Relaxed structures: I4/mcm Ba3SiO5(001) on Pca21 ZrO2(100)

1 cell of Ba3SiO5(001) on 2 of ZrO2(100), with [010] along [011]; the film is strained by −0.8% and −1.2% in the plane and +1.1% along its normal. The learned potential PET-MAD placed the film on the substrate, for up to three pairs of terminations. DFT then relaxed up to 6 Å on each side of the interface, with the rest of the substrate held and the rest of the film rigid, and the same atoms of each slab alone.

The interface (24 Ba, 96 O, 8 Si and 28 Zr atoms), relaxed in r2SCAN+rVV10:
156
Lattice="5.0641 5.0854 0 -5.0641 5.0854 0 0 0 56" pbc="T T F"
O 0.026 3.837 6.735
O 0.026 8.922 6.735
O -2.555 6.23 6.918
O 2.509 6.23 6.918
Zr 1.216 2.555 7.685
Zr 1.216 7.64 7.685
Zr -1.234 5.036 7.841
Zr 3.831 5.036 7.841
O -2.325 3.485 8.54
O 2.74 3.485 8.54
O 0.097 1.267 8.796
O 0.097 6.352 8.796
O 0.111 3.8 9.333
O 0.111 8.885 9.333
O -2.299 5.948 9.662
O 2.765 5.948 9.662
Zr -1.213 2.543 10.281
Zr -1.213 7.628 10.281
Zr -3.875 5.065 10.569
Zr 1.19 5.065 10.569
O -2.859 3.311 11.165
O 2.206 3.311 11.165
O -0.178 1.264 11.583
O -0.178 6.349 11.583
O -0.184 3.803 11.904
O -0.184 8.888 11.904
O -2.889 5.795 12.375
O 2.175 5.795 12.375
Zr 1.179 2.551 12.911
Zr 1.179 7.636 12.911
Zr -1.179 5.094 13.236
Zr 3.885 5.094 13.236
O -2.175 3.252 13.772
O 2.889 3.252 13.772
O 0.195 1.272 14.299
O 0.195 6.357 14.299
O 0.195 3.814 14.484
O 0.195 8.9 14.484
O -2.175 5.795 15.011
O 2.889 5.795 15.011
Zr -1.179 2.551 15.547
Zr -1.179 7.636 15.547
Zr -3.885 5.094 15.872
Zr 1.179 5.094 15.872
O -2.889 3.252 16.408
O 2.175 3.252 16.408
O -0.195 1.272 16.935
O -0.195 6.357 16.935
O -0.195 3.814 17.12
O -0.195 8.9 17.12
O -2.889 5.795 17.647
O 2.175 5.795 17.647
Zr 1.179 2.551 18.183
Zr 1.179 7.636 18.183
Zr -1.179 5.094 18.508
Zr 3.885 5.094 18.508
O -2.175 3.252 19.044
O 2.889 3.252 19.044
O 0.18 1.262 19.512
O 0.18 6.356 19.528
O 0.19 3.825 19.811
O 0.162 8.89 19.85
O -2.205 5.828 20.269
O 2.856 5.865 20.259
Zr -1.198 2.538 20.844
Zr -1.208 7.6 20.85
Zr 1.228 5.115 21.139
Zr -3.872 5.061 21.15
O 2.272 3.405 21.688
O -2.823 3.37 21.797
O -0.107 1.256 22.058
O -0.081 6.379 22.121
O -0.198 3.813 22.455
O -0.151 8.903 22.729
O -2.725 6.024 22.852
O 2.343 6.049 23.015
Zr 1.145 2.493 23.394
Zr 1.176 7.536 23.622
Zr -1.233 5.052 23.67
Zr 3.883 5.04 24.035
O 2.109 3.824 24.438
O -2.582 3.768 24.598
O 0.046 1.546 24.74
O -0.091 6.253 24.734
O 4.283 4.305 25.792
Ba -3.697 5.088 26.767
Ba 1.919 3.869 26.944
O 0.341 1.971 28.549
O -2.124 6.978 28.537
O 1.662 5.719 28.642
O 1.651 8.498 28.654
Si 1.644 1.958 29.534
Si 1.649 7.103 29.506
Ba -0.902 4.553 29.603
Ba 4.206 4.562 29.699
O 1.687 3.287 30.511
O 0.347 7.104 30.544
O -3.45 5.779 30.588
O 2.943 7.097 30.555
O -0.881 4.55 32.288
O 4.176 4.551 32.327
Ba 1.64 5.273 32.333
Ba -0.17 2.017 32.367
Ba -3.409 3.812 32.363
Ba -1.599 7.083 32.363
O 1.623 3.313 34.228
O -3.39 5.782 34.224
O 0.34 7.061 34.223
O 2.955 7.117 34.222
Si 1.648 2.003 35.216
Ba -0.885 4.545 35.211
Ba 4.18 4.545 35.215
Si 1.648 7.09 35.212
O 0.34 1.977 36.206
O 1.677 5.782 36.203
O -2.11 7.112 36.206
O 1.621 8.399 36.201
Ba -1.587 1.999 38.055
Ba 1.653 3.844 38.054
O -0.884 4.546 38.058
O 4.18 4.545 38.056
Ba -3.419 5.249 38.055
Ba -0.184 7.093 38.056
O 0.34 1.975 39.906
O 1.674 5.782 39.907
O -2.109 7.117 39.904
O 1.623 8.399 39.911
Si 1.648 2.004 40.895
Ba -0.885 4.545 40.898
Ba 4.18 4.545 40.894
Si 1.648 7.088 40.899
O 1.621 3.314 41.884
O -3.387 5.782 41.886
O 0.34 7.062 41.889
O 2.955 7.112 41.889
Ba -0.185 2.008 43.739
Ba -3.411 3.844 43.737
O -0.884 4.545 43.738
O 4.181 4.546 43.741
Ba 1.645 5.249 43.737
Ba -1.587 7.084 43.738
O 1.57 3.298 45.572
O -3.345 5.786 45.573
O 0.35 7.016 45.563
O 2.951 7.165 45.568
Ba -0.882 4.545 46.469
Ba 4.181 4.547 46.505
Si 1.647 2 46.605
Si 1.649 7.087 46.574
O 0.28 1.874 47.496
O -2.046 7.212 47.487
O 1.76 5.794 47.569
O 1.534 8.372 47.578
Ba -1.425 2.361 49.213
Ba -0.346 6.731 49.208
O -0.894 4.55 49.285

The strained slab of I4/mcm Ba3SiO5(001) alone (24 Ba, 40 O and 8 Si atoms), relaxed in r2SCAN+rVV10:
72
Lattice="5.0641 5.0854 0 -5.0641 5.0854 0 0 0 35.84" pbc="T T F"
O 3.956 4.949 6.66
Ba 1.748 4.389 6.781
Ba -3.961 5.49 6.774
O 0.125 2.568 8.337
O -2.388 7.322 8.326
O -3.518 3.778 8.459
O 1.284 6.121 8.453
Si 1.406 2.406 9.343
Si 1.412 7.491 9.338
Ba -1.116 4.95 9.446
Ba 3.949 4.96 9.472
O 1.544 3.705 10.345
O -3.782 6.199 10.354
O 2.705 7.394 10.372
O 0.114 7.588 10.366
O -1.119 4.951 12.087
Ba -0.41 2.403 12.208
Ba -3.658 4.229 12.194
Ba 1.42 5.672 12.193
Ba -1.828 7.5 12.204
O 3.945 4.952 12.271
O -2.344 2.437 14.054
O 1.388 3.718 14.061
O -3.625 6.186 14.057
O 0.105 7.465 14.056
Si 1.413 2.408 15.049
Ba -1.119 4.95 15.043
Ba 3.945 4.95 15.048
Si 1.413 7.495 15.045
O 0.106 2.382 16.038
O -3.677 3.719 16.033
O 1.442 6.187 16.036
O -2.344 7.517 16.039
Ba -1.821 2.404 17.888
Ba 1.419 4.249 17.887
O 3.946 4.95 17.888
O -1.118 4.951 17.89
Ba -3.654 5.654 17.887
Ba -0.419 7.498 17.889
O 0.105 2.38 19.738
O -3.676 3.718 19.744
O 1.439 6.186 19.74
O -2.344 7.522 19.737
Si 1.413 2.409 20.727
Ba -1.119 4.95 20.731
Ba 3.945 4.95 20.726
Si 1.413 7.493 20.732
O -2.344 2.432 21.721
O 1.387 3.719 21.716
O -3.622 6.187 21.719
O 0.106 7.467 21.721
Ba -0.419 2.413 23.571
Ba -3.646 4.249 23.569
O -1.118 4.95 23.571
O 3.946 4.951 23.573
Ba 1.411 5.654 23.57
Ba -1.821 7.489 23.57
O -2.348 2.484 25.4
O 1.336 3.703 25.404
O -3.579 6.191 25.405
O 0.116 7.421 25.396
Ba -1.117 4.95 26.302
Ba 3.947 4.952 26.337
Si 1.412 2.405 26.437
Si 1.415 7.492 26.407
O 0.045 2.279 27.329
O -2.28 7.617 27.32
O 1.526 6.199 27.401
O 1.3 8.777 27.41
Ba -1.66 2.766 29.045
Ba -0.581 7.136 29.04
O -1.128 4.955 29.117
